Relaxed point defects in Rh4PdCu3Zr8Sn8 (P-4)

Each is one defect in a periodic cell, named by the atoms that it adds and removes. Nearby atoms may have rearranged, and its site needn't be the most stable one. Unless it was free, the lattice is the bulk crystal's, which may come from another functional.

One Zr vacancy (Cu12Pd4Rh16Sn32Zr31), relaxed in r2SCAN:
95
Lattice="-12.578 0 0 6.289 6.289 12.571 0 25.1561 25.142" pbc="T T T"
Sn -1.597 1.572 1.575
Zr -4.729 4.641 4.709
Rh -3.154 3.147 6.282
Rh -9.388 3.233 6.295
Pd -6.373 6.233 6.326
Sn -4.73 4.683 7.908
Zr -1.616 4.717 7.866
Sn 1.554 4.692 7.902
Zr -4.697 7.856 7.908
Sn -1.56 7.882 7.889
Rh -9.402 6.276 9.395
Cu 0.016 9.421 9.439
Rh -3.152 6.295 9.464
Cu -6.287 9.448 9.458
Zr -7.836 7.815 10.996
Zr -1.562 7.823 11
Sn -4.711 7.907 11.023
Sn 1.594 7.866 10.978
Sn -7.856 10.974 11.004
Sn -1.561 10.968 10.988
Rh 0.03 6.287 12.551
Rh 6.284 6.293 12.574
Cu -9.422 9.415 12.553
Cu -3.139 9.433 12.563
Zr 1.558 7.848 14.126
Zr -4.737 7.872 14.14
Sn -1.595 7.852 14.128
Zr -7.831 10.999 14.133
Sn -4.685 11.016 14.126
Zr -1.545 11.002 14.101
Sn 1.608 10.994 14.125
Zr -11.052 14.133 14.141
Sn -7.91 14.147 14.149
Rh -6.262 9.436 15.701
Rh 0.008 9.421 15.675
Cu -3.157 12.588 15.661
Cu 3.124 12.564 15.707
Rh -0.007 15.694 15.705
Sn -1.588 11.03 17.187
Sn -4.714 14.148 17.238
Zr -4.702 11.01 17.265
Sn 4.694 11.018 17.251
Sn 1.562 14.118 17.276
Zr -7.874 14.178 17.282
Zr -1.625 14.179 17.269
Zr -11.013 17.248 17.285
Zr -4.71 17.269 17.282
Rh -3.152 15.721 18.849
Pd -6.289 12.579 18.852
Rh 3.113 15.691 18.853
Zr -4.671 14.149 20.405
Zr -7.901 17.293 20.428
Zr -1.611 17.31 20.437
Sn -1.551 14.2 20.469
Sn -4.734 17.281 20.459
Sn 1.555 17.276 20.463
Sn -7.844 20.46 20.462
Zr -4.664 20.463 20.455
Sn -1.547 20.485 20.473
Rh -3.148 18.882 22.026
Rh 3.14 18.876 22.029
Cu -6.293 22.012 22.022
Zr -4.703 17.321 23.57
Zr 1.572 17.332 23.576
Zr -7.865 20.416 23.576
Zr -1.593 20.426 23.577
Sn -4.727 20.469 23.585
Sn 1.578 20.467 23.586
Sn -7.854 23.547 23.579
Sn -1.56 23.536 23.572
Rh -6.289 18.861 25.134
Rh -0.009 18.879 25.14
Cu -9.435 22.024 25.144
Cu -3.152 22.008 25.157
Sn 4.673 20.435 26.697
Zr 1.525 20.46 26.695
Zr -7.824 23.586 26.709
Sn -4.687 23.572 26.716
Zr -1.549 23.582 26.716
Sn 1.608 23.599 26.719
Rh -0.009 22.019 28.262
Cu -3.141 25.149 28.27
Cu -9.423 25.178 28.28
Sn -1.596 23.598 29.841
Sn 4.697 23.604 29.824
Sn -4.684 26.695 29.814
Zr -7.836 26.788 29.858
Zr -1.566 26.772 29.856
Sn 1.616 26.753 29.853
Pd -6.293 25.162 31.425
Pd 0.02 25.178 31.429
Zr -4.697 26.743 32.994
Cu -6.321 28.333 34.563
Zr -4.733 29.92 36.144
Zr 1.597 29.876 36.141

One Rh vacancy (Cu12Pd4Rh15Sn32Zr32), relaxed in r2SCAN:
95
Lattice="-12.578 0 0 6.289 6.289 12.571 0 25.1561 25.142" pbc="T T T"
Sn -7.902 1.567 1.585
Rh -6.308 3.135 3.133
Zr -4.714 4.676 4.708
Zr -10.939 4.604 4.774
Rh -3.145 3.145 6.283
Pd -12.564 6.276 6.28
Pd -6.302 6.275 6.291
Zr -7.974 4.65 7.797
Sn -4.754 4.69 7.892
Zr -1.619 4.717 7.864
Sn 1.56 4.666 7.876
Zr -10.965 7.864 7.863
Sn -7.847 7.867 7.887
Zr -4.682 7.858 7.86
Sn -1.552 7.881 7.888
Rh 3.154 6.27 9.438
Cu -6.294 9.431 9.447
Cu 0.005 9.436 9.447
Rh -3.148 6.285 9.453
Zr -7.869 7.823 11.003
Zr -1.575 7.83 11.01
Sn -4.722 7.897 11.003
Sn 1.573 7.894 11
Sn -7.862 10.973 11
Sn -1.567 10.97 11.003
Rh -0.003 6.294 12.573
Cu -3.145 9.434 12.577
Cu 3.145 9.434 12.571
Rh -6.286 12.573 12.573
Zr -4.753 7.863 14.132
Zr 1.534 7.869 14.139
Sn 4.684 7.862 14.142
Zr -7.823 10.998 14.139
Zr -1.536 11.004 14.132
Sn 1.605 11.005 14.142
Sn -7.897 14.145 14.138
Sn -1.608 14.145 14.139
Sn -4.676 11.011 14.156
Rh -6.27 9.443 15.704
Cu -9.431 12.573 15.695
Cu -3.147 12.568 15.703
Sn -1.623 11.018 17.266
Sn 4.711 11.02 17.255
Sn -4.69 14.113 17.25
Sn 1.592 14.13 17.254
Zr -7.858 14.185 17.282
Zr -1.572 14.197 17.278
Zr -4.717 17.248 17.278
Zr -11.009 17.26 17.282
Rh -3.145 15.723 18.859
Rh 3.145 15.723 18.856
Zr -7.896 17.298 20.431
Zr -1.613 17.292 20.434
Zr -10.959 20.439 20.435
Sn -4.731 17.289 20.458
Sn 1.552 17.276 20.459
Sn -7.824 20.466 20.463
Rh -3.154 18.886 22.009
Rh 3.148 18.871 22.024
Cu -6.279 22.009 22.01
Cu -0.01 22.015 22.01
Zr -4.709 17.333 23.574
Zr 1.575 17.326 23.581
Zr -7.86 20.411 23.578
Zr -1.574 20.403 23.581
Sn -4.722 20.481 23.557
Sn 1.567 20.475 23.574
Sn -7.856 23.548 23.574
Sn -1.567 23.543 23.557
Rh -6.284 18.87 25.14
Cu -3.145 22.012 25.136
Cu 3.145 22.012 25.142
Rh -0.005 25.153 25.14
Zr -4.748 20.442 26.703
Zr 1.544 20.438 26.706
Zr -7.833 23.585 26.706
Sn -4.681 23.589 26.709
Zr -1.541 23.581 26.703
Sn 1.608 23.589 26.71
Rh -6.293 22.015 28.26
Rh 0.004 22.008 28.26
Cu -9.431 25.166 28.274
Cu -3.147 25.161 28.266
Sn -1.592 23.604 29.824
Sn 4.69 23.621 29.821
Sn -4.711 26.714 29.826
Sn 1.623 26.716 29.837
Zr -7.928 26.841 29.916
Zr -1.575 26.769 29.85
Pd -6.303 25.169 31.422
Pd 0.013 25.17 31.433
Zr 1.685 26.795 32.939
Sn 4.729 26.779 33.018
Zr -4.718 29.901 36.149
Zr 1.574 29.909 36.152

One Pd vacancy (Cu12Pd3Rh16Sn32Zr32), relaxed in r2SCAN:
95
Lattice="-12.578 0 0 6.289 6.289 12.571 0 25.1561 25.142" pbc="T T T"
Rh -6.289 0 0
Sn -1.609 1.563 1.591
Rh -0.001 3.13 3.129
Zr -11.006 4.675 4.709
Zr -4.71 4.672 4.713
Pd -6.289 6.289 6.285
Zr -7.906 4.71 7.858
Sn -4.733 4.692 7.892
Zr -1.612 4.719 7.865
Sn 1.55 4.669 7.896
Zr -10.966 7.859 7.865
Sn -7.845 7.886 7.892
Cu -6.286 9.438 9.447
Cu 0 9.44 9.444
Rh -3.142 6.292 9.454
Rh 3.142 6.286 9.454
Zr -7.863 7.829 11.012
Zr -1.572 7.832 11.009
Sn -4.719 7.901 11.003
Sn 1.57 7.899 11.004
Sn -7.858 10.972 11.002
Sn -1.563 10.969 10.98
Cu -3.143 9.438 12.567
Cu 3.149 9.432 12.575
Rh -6.289 12.578 12.571
Zr -4.749 7.865 14.134
Sn -1.61 7.859 14.138
Zr 1.543 7.861 14.133
Zr -7.823 10.996 14.14
Sn -4.683 11.009 14.14
Zr -1.54 11.004 14.13
Sn 1.612 11.008 14.139
Sn -7.895 14.147 14.14
Rh 0.003 9.431 15.688
Cu -9.429 12.575 15.695
Cu -3.149 12.581 15.695
Sn -1.597 11.022 17.25
Sn 4.696 11 17.252
Sn 1.597 14.134 17.25
Zr -7.861 14.192 17.28
Sn -4.696 14.156 17.252
Zr -1.579 14.195 17.284
Zr -11.008 17.255 17.277
Zr -4.805 17.337 17.369
Pd 6.289 12.578 18.856
Rh -9.419 15.734 18.859
Rh -3.156 15.737 18.854
Pd 0 18.867 18.857
Zr -7.819 17.383 20.344
Zr -4.759 20.351 20.344
Zr 1.617 14.157 20.429
Sn -4.767 17.28 20.448
Zr -1.614 17.295 20.433
Zr -10.964 20.439 20.433
Sn -7.811 20.454 20.448
Sn 4.739 14.198 20.467
Sn 1.578 17.274 20.461
Sn -1.578 20.46 20.461
Rh -3.159 18.868 22.013
Rh 3.159 18.866 22.013
Cu -6.289 22.005 22.015
Cu -0.003 22.007 22.018
Zr -4.713 17.327 23.579
Zr 1.582 17.333 23.573
Zr -7.865 20.407 23.579
Zr -1.582 20.401 23.573
Sn -4.726 20.476 23.551
Sn 1.569 20.473 23.573
Sn -7.859 23.546 23.575
Sn -1.57 23.544 23.574
Rh -6.289 18.867 25.136
Cu -3.146 22.007 25.138
Cu 3.14 22.013 25.146
Rh 0 25.156 25.148
Zr -4.749 20.441 26.701
Zr 1.534 20.449 26.711
Sn 4.677 20.437 26.71
Zr -7.832 23.584 26.704
Sn -4.679 23.586 26.709
Zr -1.54 23.58 26.705
Sn 1.609 23.593 26.733
Rh -6.292 22.014 28.259
Rh 0.001 22.026 28.271
Cu -9.44 25.156 28.269
Cu -3.138 25.156 28.269
Sn -1.587 23.634 29.836
Sn 4.669 23.606 29.817
Sn -4.669 26.706 29.817
Sn 1.587 26.678 29.836
Zr -7.859 26.768 29.848
Zr -1.484 26.686 29.94
Rh -3.133 28.286 31.425
Rh 3.13 28.289 31.43
Zr -4.715 29.905 36.154
Zr 1.572 29.902 36.151

One Cu vacancy (Cu11Pd4Rh16Sn32Zr32), relaxed in r2SCAN:
95
Lattice="-12.578 0 0 6.289 6.289 12.571 0 25.1561 25.142" pbc="T T T"
Sn -7.907 1.549 1.576
Zr -11.009 4.683 4.705
Zr -4.72 4.672 4.697
Rh -9.434 3.145 6.28
Rh -3.145 3.145 6.285
Pd -6.295 6.28 6.28
Pd -0.009 6.295 6.291
Zr -7.904 4.713 7.862
Sn -4.736 4.693 7.893
Zr -1.617 4.72 7.874
Sn 1.551 4.695 7.893
Zr -10.967 7.864 7.866
Sn -7.845 7.881 7.892
Zr -4.683 7.858 7.866
Sn -1.555 7.891 7.924
Rh -3.144 6.294 9.465
Rh 3.142 6.289 9.458
Cu -6.292 9.433 9.451
Cu 0.003 9.434 9.451
Zr -7.872 7.829 11.01
Sn -4.74 7.907 10.995
Sn 1.546 7.901 11
Sn -7.835 10.966 11
Sn -1.549 10.96 10.995
Zr -1.658 7.907 11.096
Zr -4.631 10.96 11.096
Rh 0.001 6.292 12.568
Cu 3.145 9.434 12.572
Rh -6.29 12.575 12.568
Rh -0.003 12.579 12.574
Zr -4.671 7.947 14.046
Zr -1.618 10.92 14.046
Zr 1.544 7.864 14.129
Sn 4.7 7.858 14.135
Zr -7.833 11.003 14.129
Sn -4.671 11.029 14.147
Sn 1.589 11.009 14.135
Sn -7.899 14.147 14.14
Sn -1.612 14.124 14.141
Rh -6.284 9.433 15.677
Rh -0.005 9.434 15.677
Cu -9.437 12.576 15.69
Cu -3.145 12.581 15.691
Sn -1.602 11.023 17.218
Sn 4.693 11.025 17.249
Sn 1.594 14.129 17.249
Sn -4.697 14.134 17.25
Zr -7.865 14.193 17.28
Zr -1.575 14.189 17.276
Zr -11.002 17.252 17.28
Zr -4.714 17.256 17.276
Rh -3.145 15.723 18.856
Rh 3.145 15.723 18.862
Pd 0.009 18.861 18.862
Zr -7.895 17.298 20.437
Zr -1.611 17.292 20.437
Zr -10.961 20.436 20.445
Zr -4.674 20.443 20.433
Sn -4.734 17.275 20.463
Sn 1.555 17.265 20.495
Sn -7.842 20.463 20.464
Sn -1.551 20.461 20.464
Rh -3.142 18.867 22.029
Rh 3.144 18.862 22.036
Cu -6.291 22.015 22.023
Cu 0.002 22.008 22.023
Zr -4.706 17.327 23.581
Zr -7.864 20.411 23.584
Zr -1.57 20.403 23.586
Sn -4.72 20.477 23.573
Sn 1.569 20.456 23.578
Sn -1.569 23.546 23.573
Sn -7.858 23.567 23.578
Cu -3.145 22.012 25.142
Cu 3.145 22.012 25.141
Rh 0.003 25.155 25.145
Zr -4.754 20.437 26.698
Zr 1.54 20.45 26.703
Zr -7.829 23.573 26.703
Sn -4.679 23.587 26.711
Zr -1.535 23.586 26.698
Sn 1.612 23.61 26.712
Rh -6.289 22.009 28.255
Rh 0 22.014 28.255
Cu -9.433 25.153 28.262
Cu -3.141 25.158 28.261
Sn -1.594 23.605 29.82
Sn 4.697 23.601 29.821
Sn -4.693 26.709 29.82
Sn 1.602 26.711 29.789
Zr -7.858 26.762 29.847
Zr -1.569 26.773 29.839
Pd 0.006 25.165 31.422
Zr -4.714 29.901 36.155
Zr 1.57 29.91 36.157

One Sn vacancy (Cu12Pd4Rh16Sn31Zr32), relaxed in r2SCAN:
95
Lattice="-12.578 0 0 6.289 6.289 12.571 0 25.1561 25.142" pbc="T T T"
Zr -10.964 4.634 4.738
Zr -4.703 4.691 4.696
Rh -9.45 3.145 6.262
Pd -6.289 6.291 6.29
Pd 0.017 6.274 6.295
Zr -7.907 4.716 7.868
Sn -4.741 4.69 7.868
Zr -1.609 4.714 7.866
Sn 1.561 4.679 7.919
Zr -10.961 7.855 7.867
Sn -7.838 7.871 7.89
Zr -4.678 7.865 7.868
Sn -1.555 7.882 7.881
Rh 3.158 6.28 9.447
Cu -12.564 9.443 9.442
Rh -3.15 6.28 9.452
Cu -6.289 9.425 9.451
Zr -7.861 7.824 11.007
Zr -1.572 7.829 10.997
Sn -4.717 7.886 11.002
Sn 1.574 7.905 10.999
Sn -7.823 10.963 10.999
Sn -1.553 10.97 11
Rh 0.002 6.29 12.565
Cu -9.427 9.443 12.56
Cu -3.141 9.432 12.566
Rh -6.295 12.582 12.577
Zr -4.75 7.86 14.122
Sn -1.61 7.857 14.115
Zr 1.543 7.864 14.123
Sn 4.684 7.857 14.137
Zr -7.828 11 14.142
Sn -4.678 11.009 14.147
Zr -1.538 11.01 14.119
Sn 1.611 11.012 14.126
Sn -7.899 14.147 14.148
Sn -1.6 14.148 14.141
Rh -6.28 9.422 15.691
Rh -0.008 9.429 15.668
Cu -9.431 12.583 15.694
Cu -3.137 12.568 15.7
Sn -1.558 11.026 17.252
Sn 4.709 11.024 17.254
Sn -4.694 14.12 17.253
Zr -7.862 14.19 17.289
Zr -1.57 14.191 17.278
Sn 1.596 14.15 17.256
Zr -4.73 17.244 17.263
Zr -11.053 17.303 17.326
Rh -3.135 15.719 18.867
Rh 3.127 15.741 18.87
Zr -7.908 17.295 20.439
Sn -4.736 17.275 20.42
Zr -1.629 17.257 20.431
Zr -10.939 20.445 20.441
Zr -4.704 20.433 20.43
Sn 1.535 17.285 20.488
Sn -7.837 20.462 20.462
Rh -3.158 18.857 22.041
Rh 3.148 18.875 22.025
Cu -6.29 22.008 22.022
Cu -0.021 21.984 22.003
Zr -4.674 17.365 23.543
Zr 1.587 17.316 23.589
Zr -7.862 20.41 23.582
Zr -1.572 20.39 23.609
Sn 1.565 20.448 23.575
Sn -4.714 20.506 23.572
Sn -7.864 23.547 23.574
Sn -1.589 23.53 23.573
Rh -6.276 18.879 25.131
Cu 3.138 22.006 25.135
Rh -0.007 25.145 25.13
Cu -3.144 22.01 25.152
Zr -4.75 20.449 26.714
Zr 1.543 20.44 26.712
Zr -7.829 23.582 26.697
Sn -4.683 23.592 26.725
Zr -1.545 23.583 26.711
Sn 1.605 23.582 26.696
Cu -9.437 25.154 28.245
Rh -6.299 22.03 28.273
Rh -0.004 22.009 28.26
Cu -3.161 25.163 28.276
Sn -1.613 23.601 29.824
Sn 4.658 23.617 29.826
Sn -4.709 26.748 29.829
Sn 1.595 26.673 29.816
Zr -7.867 26.786 29.791
Zr -1.578 26.767 29.846
Pd -0.007 25.158 31.428
Rh -3.141 28.294 31.434
Pd 6.247 25.188 31.456
Zr -4.735 29.877 36.125
Zr 1.571 29.911 36.163
